Relaxed point defects in N3Sc4Al (Cmcm)

Each is one defect in a periodic cell, named by the atoms that it adds and removes. Nearby atoms may have rearranged, and its site needn't be the most stable one. Unless it was free, the lattice is the bulk crystal's, which may come from another functional.

One Al vacancy (Al11N36Sc48, net moment 5.5 μB), relaxed in r2SCAN:
95
Lattice="3.201 0 -8.9375 -12.8041 0 8.9375 20.8066 15.0782 -4.4687" pbc="T T T"
Sc 20.804 13.105 -12.318
Sc 12.789 8.311 -10.055
N 14.388 9.963 -10.054
Sc 15.988 11.399 -10.052
Al 19.244 14.405 -10.054
Sc 11.189 6.782 -7.82
N 9.589 8.351 -7.822
N 12.79 8.352 -7.821
Sc 11.192 9.918 -7.822
Sc 14.388 9.918 -7.821
N 12.79 11.589 -7.821
N 15.987 11.592 -7.819
Sc 14.375 13.131 -7.82
Sc 17.591 13.113 -7.821
Sc 3.213 1.976 -5.592
N 4.785 3.504 -5.599
Sc 6.387 5.175 -5.585
N 7.989 6.737 -5.587
Sc 6.387 8.308 -5.587
Sc 9.589 8.309 -5.589
N 7.987 9.962 -5.591
N 11.192 9.963 -5.589
N 14.389 9.965 -5.587
Sc 9.592 11.399 -5.591
Sc 12.79 11.41 -5.583
Sc 15.987 11.401 -5.586
Al 12.785 14.436 -5.615
Al 15.94 14.405 -5.589
Al 19.25 14.41 -5.597
Al -1.728 0.706 -3.356
Sc 1.586 3.702 -3.353
Sc 4.775 3.682 -3.352
N 3.182 5.129 -3.354
N 6.388 5.116 -3.353
Sc 4.788 6.782 -3.353
Sc 7.988 6.782 -3.352
N 3.187 8.345 -3.352
N 6.388 8.343 -3.353
N 9.588 8.345 -3.354
Sc 4.786 9.914 -3.35
Sc 7.989 9.914 -3.355
Sc 11.189 9.912 -3.353
N 6.388 11.574 -3.353
N 9.588 11.565 -3.364
Sc 11.19 13.096 -3.353
N 12.791 11.565 -3.342
Sc 14.379 13.105 -3.325
Sc -3.213 1.979 -1.07
Sc -0.04 1.976 -1.113
N -1.613 3.504 -1.106
N 1.585 3.461 -1.148
N 4.786 3.505 -1.112
Sc -0.019 5.18 -1.118
Sc 3.19 5.181 -1.118
Sc 6.389 5.175 -1.121
N 1.586 6.735 -1.117
N 4.786 6.737 -1.118
N 7.99 6.737 -1.119
Sc 3.187 8.309 -1.117
Sc 6.388 8.308 -1.118
N 4.788 9.962 -1.115
N 7.99 9.965 -1.119
Sc 6.392 11.401 -1.12
Sc 9.589 11.41 -1.122
Al 9.593 14.436 -1.091
Al 12.732 14.41 -1.108
Al -8.017 0.667 1.101
Al -4.816 0.679 1.116
Al -1.615 0.667 1.131
Sc -4.816 3.696 1.116
Sc -1.615 3.687 1.121
Sc 1.587 3.687 1.111
N -3.211 5.128 1.122
N -0.014 5.121 1.116
N 3.183 5.128 1.111
Sc 1.587 6.782 1.115
Sc 4.787 6.784 1.116
N 3.187 8.351 1.116
Sc 4.787 9.915 1.116
N 6.391 11.592 1.114
Sc 8.004 13.131 1.114
Sc -6.418 1.978 3.302
Sc -3.239 1.977 3.342
N -4.814 3.505 3.344
Sc -0.01 5.18 3.35
N -1.614 6.736 3.349
Sc -0.014 8.311 3.349
N -1.614 3.461 3.38
Sc -3.219 5.181 3.351
N 1.585 6.737 3.351
Al -7.903 0.706 5.588
Sc -4.803 3.682 5.585
N -3.21 5.129 5.586
Sc -1.615 6.786 5.585
Sc -9.593 1.977 7.828
